Relaxed structures: F-43m GaN(111)B on Pmn21 AgCd2GaS4(110)

8 cells of GaN(111)B on 1 of AgCd2GaS4(110), with [10-1] along [001]; the film is strained by +3.9% and −3.1% in the plane and +0.0% along its normal. The learned potential PET-MAD placed the film on the substrate, for up to three pairs of terminations. DFT then relaxed up to 6 Å on each side of the interface, with the rest of the substrate held and the rest of the film rigid, and the same atoms of each slab alone.

The interface (10 Ag, 20 Cd, 82 Ga, 72 N and 40 S atoms), relaxed in r2SCAN+rVV10:
224
Lattice="6.6091 0 0 0 10.6688 0 0 0 64" pbc="T T F"
S 2.608 1.434 7.623
S 5.817 4.287 8.077
Ag 0.316 2.09 8.191
Cd 3.55 3.474 8.581
S 2.611 8.671 8.821
Ga 3.265 0.118 9.312
S 5.586 0.179 9.325
Cd 0.244 8.737 9.451
Ga 6.561 4.816 10.107
S 2.227 4.896 10.168
S 5.804 6.901 10.71
Cd 3.289 7.12 10.676
S 2.552 0.924 11.358
Cd 0.01 1.098 11.471
S 5.823 3.457 11.808
Ag 3.278 3.331 11.893
Ag 0.008 7.913 12.861
S 2.542 7.794 13.002
Cd 3.335 10.179 13.3
S 5.872 10.296 13.41
Cd 0.03 4.174 14.09
S 2.567 4.301 14.188
Ga 3.316 6.408 14.635
S 5.591 6.4 14.645
Ga 0.011 0.412 15.416
S 2.287 0.42 15.406
S 5.872 2.519 15.863
Cd 3.335 2.646 15.961
S 2.567 7.193 16.641
Cd 0.03 7.31 16.751
S 5.847 9.694 17.049
Ag 3.312 9.575 17.19
Ag 0.008 3.448 18.125
S 2.542 3.329 18.265
Cd 3.335 5.713 18.564
S 5.872 5.83 18.673
Cd 0.03 10.377 19.353
S 2.567 10.504 19.451
Ga 3.316 1.943 19.899
S 5.591 1.935 19.908
Ga 0.011 6.615 20.679
S 2.287 6.623 20.669
S 5.872 8.722 21.126
Cd 3.335 8.849 21.224
S 2.567 2.727 21.905
Cd 0.03 2.844 22.014
S 5.847 5.229 22.312
Ag 3.312 5.11 22.453
Ag 0.008 9.651 23.388
S 2.542 9.532 23.528
Cd 3.335 1.248 23.827
S 5.872 1.365 23.936
Cd 0.03 5.912 24.617
S 2.567 6.039 24.714
Ga 3.316 8.146 25.162
S 5.591 8.138 25.171
Ga 0.011 2.149 25.942
S 2.287 2.157 25.933
S 5.872 4.256 26.39
Cd 3.335 4.383 26.487
S 2.567 8.931 27.168
Cd 0.03 9.047 27.277
S 5.847 0.763 27.576
Ag 3.312 0.644 27.716
S 2.469 4.938 28.789
Ag 6.503 4.89 28.836
Cd 3.269 7.319 29.047
S 5.812 7.424 28.959
S 2.446 1.456 29.949
Cd 6.495 1.511 29.937
Ga 3.257 3.542 30.419
S 5.479 3.649 30.795
Ga 6.441 8.338 30.929
S 2.11 8.169 31.176
Cd 3.386 10.294 31.352
S 5.824 10.4 31.639
S 2.173 4.268 32.269
S 5.295 7 32.336
Cd 6.337 4.758 33.14
Ag 2.179 6.999 33.321
Ga 2.367 3.003 34.121
Ga 5.337 8.298 34.214
N 2.043 1.44 35.211
N 0.385 4.012 35.17
N 0.223 9.229 35.218
N 3.801 9.238 35.188
N 5.3 1.356 35.349
N 3.554 3.922 35.354
N 2.009 6.695 35.431
N 5.307 6.735 35.452
Ga 2.011 10.141 35.598
Ga 0.28 2.165 35.901
Ga 5.245 4.852 35.882
Ga 1.968 4.906 36.018
Ga 5.32 10.276 35.981
Ga 3.767 2.111 36.1
Ga 0.404 7.494 36.1
Ga 3.61 7.506 36.094
N 2.002 10.12 37.717
N 0.362 2.141 37.881
N 1.976 4.796 37.939
N 5.288 4.779 37.853
N 5.305 10.127 37.926
N 3.644 2.118 37.999
N 0.352 7.469 38.004
N 3.643 7.472 38.001
Ga 0.369 0.301 38.506
Ga 3.631 0.271 38.536
Ga 1.988 2.966 38.56
Ga 5.319 2.961 38.556
Ga 0.322 5.628 38.565
Ga 3.645 5.627 38.563
Ga 1.996 8.343 38.56
Ga 5.304 8.317 38.574
N 0.343 0.248 40.496
N 3.647 0.248 40.496
N 1.995 2.915 40.496
N 5.3 2.915 40.496
N 0.343 5.582 40.496
N 3.647 5.582 40.496
N 1.995 8.25 40.496
N 5.3 8.25 40.496
Ga 1.995 1.099 41.143
Ga 5.3 1.099 41.143
Ga 0.343 3.767 41.143
Ga 3.648 3.767 41.143
Ga 1.995 6.434 41.143
Ga 5.3 6.434 41.143
Ga 0.343 9.101 41.143
Ga 3.648 9.101 41.143
N 1.995 1.137 43.091
N 5.3 1.137 43.091
N 0.343 3.804 43.091
N 3.647 3.804 43.091
N 1.995 6.471 43.091
N 5.3 6.471 43.091
N 0.343 9.139 43.091
N 3.647 9.139 43.091
Ga 0.343 1.988 43.738
Ga 3.648 1.988 43.738
Ga 1.995 4.656 43.738
Ga 5.3 4.656 43.738
Ga 0.343 7.323 43.738
Ga 3.648 7.323 43.738
Ga 1.995 9.99 43.738
Ga 5.3 9.99 43.738
N 0.343 2.026 45.686
N 3.647 2.026 45.686
N 1.995 4.693 45.686
N 5.3 4.693 45.686
N 0.343 7.36 45.686
N 3.647 7.36 45.686
N 1.995 10.028 45.686
N 5.3 10.028 45.686
Ga 0.343 0.21 46.334
Ga 3.648 0.21 46.334
Ga 1.995 2.878 46.334
Ga 5.3 2.878 46.334
Ga 0.343 5.545 46.334
Ga 3.648 5.545 46.334
Ga 1.995 8.212 46.334
Ga 5.3 8.212 46.334
N 0.343 0.248 48.282
N 3.647 0.248 48.282
N 1.995 2.915 48.282
N 5.3 2.915 48.282
N 0.343 5.582 48.282
N 3.647 5.582 48.282
N 1.995 8.25 48.282
N 5.3 8.25 48.282
Ga 1.995 1.099 48.929
Ga 5.3 1.099 48.929
Ga 0.343 3.767 48.929
Ga 3.648 3.767 48.929
Ga 1.995 6.434 48.929
Ga 5.3 6.434 48.929
Ga 0.343 9.101 48.929
Ga 3.648 9.101 48.929
N 1.995 1.137 50.877
N 5.3 1.137 50.877
N 0.343 3.804 50.877
N 3.647 3.804 50.877
N 1.995 6.471 50.877
N 5.3 6.471 50.877
N 0.343 9.139 50.877
N 3.647 9.139 50.877
Ga 0.343 1.988 51.524
Ga 3.648 1.988 51.524
Ga 1.995 4.656 51.524
Ga 5.3 4.656 51.524
Ga 0.343 7.323 51.524
Ga 3.648 7.323 51.524
Ga 1.995 9.99 51.524
Ga 5.3 9.99 51.524
N 0.343 1.93 53.473
N 3.646 1.93 53.473
N 1.995 4.603 53.452
N 5.3 4.601 53.474
N 0.341 7.264 53.473
N 3.648 7.264 53.473
N 1.995 9.935 53.474
N 5.299 9.938 53.452
Ga 5.299 2.769 54.038
Ga 1.995 8.103 54.038
Ga 0.361 0.113 54.148
Ga 3.63 0.113 54.148
Ga 1.994 2.769 54.126
Ga 0.325 5.447 54.148
Ga 3.666 5.448 54.148
Ga 5.299 8.103 54.126
N 0.335 0.056 56.086
N 3.654 0.059 56.088
N 1.995 2.698 56.064
N 5.3 2.71 56.109
N 0.349 5.393 56.088
N 3.639 5.39 56.086
N 1.995 8.045 56.109
N 5.299 8.033 56.064
Ga 5.3 0.815 56.38
Ga 0.394 3.574 56.379
Ga 3.595 3.572 56.376
Ga 1.996 6.149 56.38
Ga 0.291 8.907 56.376
Ga 3.699 8.908 56.379

The strained slab of F-43m GaN(111)B alone (72 Ga and 72 N atoms), relaxed in r2SCAN+rVV10:
144
Lattice="6.6091 0 0 0 10.6688 0 0 0 35.84" pbc="T T F"
Ga 0.343 0.424 6.901
Ga 3.647 5.759 6.9
N 1.861 1.271 7.828
N 5.433 1.271 7.828
N 2.129 6.605 7.828
N 5.166 6.605 7.828
N 0.343 4.034 7.947
N 3.647 4.077 7.857
N 0.343 9.411 7.858
N 3.647 9.368 7.947
Ga 3.647 2.151 8.203
Ga 0.343 7.485 8.202
Ga 0.343 2.318 8.62
Ga 1.902 4.798 8.599
Ga 5.393 4.798 8.599
Ga 3.647 7.652 8.62
Ga 2.088 10.133 8.599
Ga 5.207 10.133 8.599
N 3.647 2.107 10.3
N 0.343 7.442 10.3
N 0.342 2.127 10.53
N 2.006 4.793 10.525
N 5.287 4.793 10.525
N 3.647 7.461 10.53
N 1.983 10.128 10.525
N 5.311 10.127 10.525
Ga 0.342 0.301 11.124
Ga 3.647 0.311 11.098
Ga 2.023 2.951 11.096
Ga 5.271 2.951 11.096
Ga 0.342 5.647 11.098
Ga 3.647 5.636 11.124
Ga 1.966 8.286 11.096
Ga 5.328 8.285 11.096
N 0.342 0.243 13.049
N 3.646 0.243 13.049
N 1.994 2.91 13.049
N 5.298 2.91 13.049
N 0.342 5.577 13.049
N 3.646 5.577 13.049
N 1.994 8.245 13.049
N 5.298 8.245 13.049
Ga 1.994 1.094 13.696
Ga 5.298 1.094 13.696
Ga 0.342 3.762 13.696
Ga 3.646 3.762 13.696
Ga 1.994 6.429 13.696
Ga 5.298 6.429 13.696
Ga 0.342 9.096 13.696
Ga 3.646 9.096 13.696
N 1.994 1.132 15.644
N 5.298 1.132 15.644
N 0.342 3.799 15.644
N 3.646 3.799 15.644
N 1.994 6.466 15.644
N 5.298 6.466 15.644
N 0.342 9.134 15.644
N 3.646 9.134 15.644
Ga 0.342 1.984 16.291
Ga 3.646 1.984 16.291
Ga 1.994 4.651 16.291
Ga 5.298 4.651 16.291
Ga 0.342 7.318 16.291
Ga 3.646 7.318 16.291
Ga 1.994 9.985 16.291
Ga 5.298 9.985 16.291
N 0.342 2.021 18.239
N 3.646 2.021 18.239
N 1.994 4.688 18.239
N 5.298 4.688 18.239
N 0.342 7.355 18.239
N 3.646 7.355 18.239
N 1.994 10.023 18.239
N 5.298 10.023 18.239
Ga 0.342 0.205 18.887
Ga 3.646 0.205 18.887
Ga 1.994 2.873 18.887
Ga 5.298 2.873 18.887
Ga 0.342 5.54 18.887
Ga 3.646 5.54 18.887
Ga 1.994 8.207 18.887
Ga 5.298 8.207 18.887
N 0.342 0.243 20.835
N 3.646 0.243 20.835
N 1.994 2.91 20.835
N 5.298 2.91 20.835
N 0.342 5.577 20.835
N 3.646 5.577 20.835
N 1.994 8.245 20.835
N 5.298 8.245 20.835
Ga 1.994 1.094 21.482
Ga 5.298 1.094 21.482
Ga 0.342 3.762 21.482
Ga 3.646 3.762 21.482
Ga 1.994 6.429 21.482
Ga 5.298 6.429 21.482
Ga 0.342 9.096 21.482
Ga 3.646 9.096 21.482
N 1.994 1.132 23.43
N 5.298 1.132 23.43
N 0.342 3.799 23.43
N 3.646 3.799 23.43
N 1.994 6.466 23.43
N 5.298 6.466 23.43
N 0.342 9.134 23.43
N 3.646 9.134 23.43
Ga 0.342 1.984 24.077
Ga 3.646 1.984 24.077
Ga 1.994 4.651 24.077
Ga 5.298 4.651 24.077
Ga 0.342 7.318 24.077
Ga 3.646 7.318 24.077
Ga 1.994 9.985 24.077
Ga 5.298 9.985 24.077
N 0.342 1.925 26.026
N 3.644 1.925 26.026
N 1.993 4.598 26.005
N 5.298 4.596 26.027
N 0.34 7.259 26.026
N 3.646 7.26 26.026
N 1.994 9.93 26.027
N 5.298 9.933 26.005
Ga 5.298 2.764 26.591
Ga 1.993 8.098 26.591
Ga 0.36 0.108 26.701
Ga 3.628 0.108 26.701
Ga 1.993 2.764 26.679
Ga 0.324 5.442 26.701
Ga 3.664 5.443 26.701
Ga 5.298 8.098 26.679
N 0.333 0.051 28.64
N 3.652 0.054 28.641
N 1.993 2.693 28.618
N 0.347 5.388 28.641
N 3.638 5.385 28.64
N 5.298 8.028 28.618
N 5.298 2.705 28.662
N 1.994 8.04 28.662
Ga 5.299 0.81 28.933
Ga 0.393 3.569 28.932
Ga 3.594 3.567 28.929
Ga 1.994 6.144 28.933
Ga 0.289 8.902 28.929
Ga 3.697 8.903 28.932

The interface (10 Ag, 20 Cd, 82 Ga, 72 N and 40 S atoms), relaxed in r2SCAN+rVV10:
224
Lattice="6.6091 0 0 0 10.6688 0 0 0 64" pbc="T T F"
S 2.608 1.434 7.25
S 5.817 4.287 7.704
Ag 0.316 2.09 7.819
Cd 3.55 3.474 8.208
S 2.611 8.671 8.449
Ga 3.265 0.118 8.939
S 5.586 0.179 8.953
Cd 0.244 8.737 9.079
Ga 6.561 4.816 9.735
S 2.227 4.896 9.796
S 5.804 6.901 10.337
Cd 3.289 7.12 10.303
S 2.552 0.924 10.985
Cd 0.01 1.098 11.098
S 5.823 3.457 11.435
Ag 3.278 3.331 11.52
Ag 0.008 7.913 12.489
S 2.542 7.794 12.629
Cd 3.335 10.179 12.928
S 5.872 10.296 13.037
Cd 0.03 4.174 13.718
S 2.567 4.301 13.815
Ga 3.316 6.408 14.263
S 5.591 6.4 14.272
Ga 0.011 0.412 15.043
S 2.287 0.42 15.034
S 5.872 2.519 15.491
Cd 3.335 2.646 15.588
S 2.567 7.193 16.269
Cd 0.03 7.31 16.378
S 5.847 9.694 16.677
Ag 3.312 9.575 16.817
Ag 0.008 3.448 17.752
S 2.542 3.329 17.892
Cd 3.335 5.713 18.191
S 5.872 5.83 18.3
Cd 0.03 10.377 18.981
S 2.567 10.504 19.078
Ga 3.316 1.943 19.526
S 5.591 1.935 19.535
Ga 0.011 6.615 20.306
S 2.287 6.623 20.297
S 5.872 8.722 20.754
Cd 3.335 8.849 20.851
S 2.567 2.727 21.532
Cd 0.03 2.844 21.641
S 5.847 5.229 21.94
Ag 3.312 5.11 22.08
Ag 0.008 9.651 23.015
S 2.542 9.532 23.155
Cd 3.335 1.248 23.454
S 5.872 1.365 23.563
Cd 0.03 5.912 24.244
S 2.567 6.039 24.342
Ga 3.316 8.146 24.789
S 5.591 8.138 24.799
Ga 0.011 2.149 25.569
S 2.287 2.157 25.56
S 5.872 4.256 26.017
Cd 3.335 4.383 26.114
S 2.567 8.931 26.795
Cd 0.03 9.047 26.904
S 5.847 0.763 27.203
Ag 3.312 0.644 27.343
Ag 0.156 5.308 28.124
S 2.652 5.116 28.49
S 5.883 7.531 28.805
Cd 3.384 7.596 28.835
Cd 0.18 1.198 29.513
Ga 3.604 3.426 29.559
S 2.692 1.47 29.788
S 5.813 3.578 29.772
S 2.123 8.862 30.584
Ga 6.516 8.446 30.835
S 5.736 10.467 31.226
Ag 3.062 7.033 31.908
Cd 6.506 4.105 32.019
Cd 3.334 0.082 32.137
S 5.617 6.733 32.185
S 3.941 4.098 33.462
N 2.291 1.262 33.916
N 5.679 6.89 33.946
N 5.627 1.367 33.992
N 0.621 4.072 33.995
N 2.266 6.853 34.001
N 3.91 9.462 34.001
Ga 0.654 2.169 34.506
Ga 3.954 2.047 34.569
Ga 2.144 5.073 34.579
Ga 3.899 7.679 34.601
Ga 0.746 7.921 34.572
Ga 5.543 10.273 34.604
Ga 5.708 5.027 34.677
Ga 2.232 10.181 34.696
N 0.655 2.224 36.52
N 3.936 2.229 36.531
N 2.287 4.893 36.521
N 0.635 7.57 36.537
N 5.588 4.91 36.564
N 3.96 7.558 36.552
N 2.28 10.219 36.625
N 5.6 10.217 36.572
Ga 0.628 0.414 37.193
Ga 3.946 0.401 37.191
Ga 5.607 3.044 37.157
Ga 2.285 3.059 37.165
Ga 3.924 5.742 37.186
Ga 0.652 5.758 37.192
Ga 2.293 8.388 37.203
Ga 5.604 8.401 37.193
N 0.639 0.346 39.131
N 3.943 0.346 39.131
N 2.291 3.014 39.131
N 5.596 3.014 39.131
N 0.639 5.681 39.131
N 3.943 5.681 39.131
N 2.291 8.348 39.131
N 5.596 8.348 39.131
Ga 2.291 1.198 39.779
Ga 5.596 1.198 39.779
Ga 0.639 3.865 39.779
Ga 3.943 3.865 39.779
Ga 2.291 6.532 39.779
Ga 5.596 6.532 39.779
Ga 0.639 9.2 39.779
Ga 3.943 9.2 39.779
N 2.291 1.236 41.727
N 5.596 1.236 41.727
N 0.639 3.903 41.727
N 3.943 3.903 41.727
N 2.291 6.57 41.727
N 5.596 6.57 41.727
N 0.639 9.237 41.727
N 3.943 9.237 41.727
Ga 0.639 2.087 42.374
Ga 3.943 2.087 42.374
Ga 2.291 4.754 42.374
Ga 5.596 4.754 42.374
Ga 0.639 7.421 42.374
Ga 3.943 7.421 42.374
Ga 2.291 10.089 42.374
Ga 5.596 10.089 42.374
N 0.639 2.125 44.322
N 3.943 2.125 44.322
N 2.291 4.792 44.322
N 5.596 4.792 44.322
N 0.639 7.459 44.322
N 3.943 7.459 44.322
N 2.291 10.126 44.322
N 5.596 10.126 44.322
Ga 0.639 0.309 44.969
Ga 3.943 0.309 44.969
Ga 2.291 2.976 44.969
Ga 5.596 2.976 44.969
Ga 0.639 5.643 44.969
Ga 3.943 5.643 44.969
Ga 2.291 8.31 44.969
Ga 5.596 8.31 44.969
N 0.639 0.346 46.917
N 3.943 0.346 46.917
N 2.291 3.014 46.917
N 5.596 3.014 46.917
N 0.639 5.681 46.917
N 3.943 5.681 46.917
N 2.291 8.348 46.917
N 5.596 8.348 46.917
Ga 2.291 1.198 47.565
Ga 5.596 1.198 47.565
Ga 0.639 3.865 47.565
Ga 3.943 3.865 47.565
Ga 2.291 6.532 47.565
Ga 5.596 6.532 47.565
Ga 0.639 9.2 47.565
Ga 3.943 9.2 47.565
N 2.291 1.236 49.513
N 5.596 1.236 49.513
N 0.639 3.903 49.513
N 3.943 3.903 49.513
N 2.291 6.57 49.513
N 5.596 6.57 49.513
N 0.639 9.237 49.513
N 3.943 9.237 49.513
Ga 0.639 2.087 50.16
Ga 3.943 2.087 50.16
Ga 2.291 4.754 50.16
Ga 5.596 4.754 50.16
Ga 0.639 7.421 50.16
Ga 3.943 7.421 50.16
Ga 2.291 10.089 50.16
Ga 5.596 10.089 50.16
N 0.594 2.009 52.102
N 3.987 2.008 52.101
N 2.29 4.744 52.112
N 0.683 7.342 52.101
N 3.898 7.343 52.102
N 5.595 10.078 52.112
N 5.595 4.705 52.174
N 2.29 10.04 52.174
Ga 2.291 2.868 52.528
Ga 5.596 8.203 52.528
Ga 0.647 0.204 52.807
Ga 3.933 0.203 52.806
Ga 5.595 2.886 52.808
Ga 0.629 5.537 52.806
Ga 3.952 5.538 52.807
Ga 2.291 8.221 52.808
N 2.292 2.79 54.329
N 5.596 8.125 54.329
N 0.649 0.132 54.918
N 3.931 0.13 54.918
N 5.594 2.87 54.914
N 0.626 5.464 54.918
N 3.954 5.466 54.918
N 2.29 8.204 54.914
Ga 5.595 1.01 55.164
Ga 2.29 6.344 55.164
Ga 0.865 3.558 55.436
Ga 3.716 3.559 55.436
Ga 0.411 8.893 55.436
Ga 4.17 8.892 55.436
Ga 2.29 1.202 55.456
Ga 5.595 6.537 55.456
N 2.289 2.775 56.754
N 5.594 8.11 56.754

The strained slab of F-43m GaN(111)B alone (72 Ga and 72 N atoms), relaxed in r2SCAN+rVV10:
144
Lattice="6.6091 0 0 0 10.6688 0 0 0 35.84" pbc="T T F"
N 2.274 1.465 6.597
N 5.606 1.465 6.596
N 0.636 4.056 6.563
N 2.302 6.8 6.597
N 5.579 6.799 6.596
N 3.94 9.391 6.563
Ga 3.94 2.077 7.141
Ga 0.635 2.268 7.106
Ga 0.635 7.412 7.141
Ga 3.941 7.602 7.106
Ga 2.045 5.064 7.155
Ga 5.835 5.064 7.155
Ga 2.531 10.399 7.155
Ga 5.35 10.398 7.155
N 0.636 2.225 9.132
N 3.939 2.25 9.106
N 2.313 4.877 9.089
N 5.568 4.875 9.089
N 0.636 7.585 9.106
N 3.94 7.559 9.132
N 2.263 10.211 9.089
N 5.617 10.209 9.089
Ga 0.635 0.413 9.72
Ga 3.941 0.4 9.736
Ga 2.271 3.053 9.72
Ga 5.609 3.051 9.72
Ga 0.635 5.735 9.736
Ga 3.941 5.747 9.72
Ga 2.305 8.387 9.72
Ga 5.576 8.386 9.72
N 0.636 0.345 11.676
N 3.941 0.345 11.676
N 2.288 3.012 11.676
N 5.593 3.012 11.676
N 0.636 5.679 11.676
N 3.941 5.679 11.676
N 2.288 8.346 11.676
N 5.593 8.346 11.676
Ga 2.288 1.196 12.323
Ga 5.593 1.196 12.323
Ga 0.636 3.864 12.323
Ga 3.941 3.864 12.323
Ga 2.288 6.531 12.323
Ga 5.593 6.531 12.323
Ga 0.636 9.198 12.323
Ga 3.941 9.198 12.323
N 2.288 1.234 14.271
N 5.593 1.234 14.271
N 0.636 3.901 14.271
N 3.941 3.901 14.271
N 2.288 6.568 14.271
N 5.593 6.568 14.271
N 0.636 9.235 14.271
N 3.941 9.235 14.271
Ga 0.636 2.085 14.918
Ga 3.941 2.085 14.918
Ga 2.288 4.753 14.918
Ga 5.593 4.753 14.918
Ga 0.636 7.42 14.918
Ga 3.941 7.42 14.918
Ga 2.288 10.087 14.918
Ga 5.593 10.087 14.918
N 0.636 2.123 16.866
N 3.941 2.123 16.866
N 2.288 4.79 16.866
N 5.593 4.79 16.866
N 0.636 7.457 16.866
N 3.941 7.457 16.866
N 2.288 10.124 16.866
N 5.593 10.124 16.866
Ga 0.636 0.307 17.513
Ga 3.941 0.307 17.513
Ga 2.288 2.974 17.513
Ga 5.593 2.974 17.513
Ga 0.636 5.642 17.513
Ga 3.941 5.642 17.513
Ga 2.288 8.309 17.513
Ga 5.593 8.309 17.513
N 0.636 0.345 19.461
N 3.941 0.345 19.461
N 2.288 3.012 19.461
N 5.593 3.012 19.461
N 0.636 5.679 19.461
N 3.941 5.679 19.461
N 2.288 8.346 19.461
N 5.593 8.346 19.461
Ga 2.288 1.196 20.109
Ga 5.593 1.196 20.109
Ga 0.636 3.864 20.109
Ga 3.941 3.864 20.109
Ga 2.288 6.531 20.109
Ga 5.593 6.531 20.109
Ga 0.636 9.198 20.109
Ga 3.941 9.198 20.109
N 2.288 1.234 22.057
N 5.593 1.234 22.057
N 0.636 3.901 22.057
N 3.941 3.901 22.057
N 2.288 6.568 22.057
N 5.593 6.568 22.057
N 0.636 9.235 22.057
N 3.941 9.235 22.057
Ga 0.636 2.085 22.704
Ga 3.941 2.085 22.704
Ga 2.288 4.753 22.704
Ga 5.593 4.753 22.704
Ga 0.636 7.42 22.704
Ga 3.941 7.42 22.704
Ga 2.288 10.087 22.704
Ga 5.593 10.087 22.704
N 0.591 2.007 24.646
N 3.985 2.006 24.645
N 0.68 7.341 24.645
N 3.896 7.342 24.646
N 2.287 4.742 24.657
N 5.592 4.704 24.718
N 2.288 10.038 24.718
N 5.592 10.076 24.657
Ga 2.289 2.867 25.072
Ga 5.593 8.201 25.072
Ga 0.645 0.202 25.351
Ga 3.93 0.201 25.35
Ga 5.593 2.885 25.352
Ga 0.626 5.536 25.35
Ga 3.949 5.537 25.351
Ga 2.288 8.219 25.352
N 2.289 2.788 26.873
N 5.593 8.123 26.873
N 0.647 0.13 27.462
N 3.928 0.128 27.462
N 5.591 2.868 27.458
N 0.624 5.463 27.462
N 3.951 5.464 27.462
N 2.287 8.202 27.458
Ga 5.592 1.008 27.708
Ga 2.287 6.343 27.708
Ga 2.288 1.2 28
Ga 0.862 3.556 27.98
Ga 3.713 3.557 27.98
Ga 5.592 6.535 28
Ga 0.409 8.891 27.98
Ga 4.167 8.89 27.98
N 2.287 2.773 29.298
N 5.591 8.108 29.298
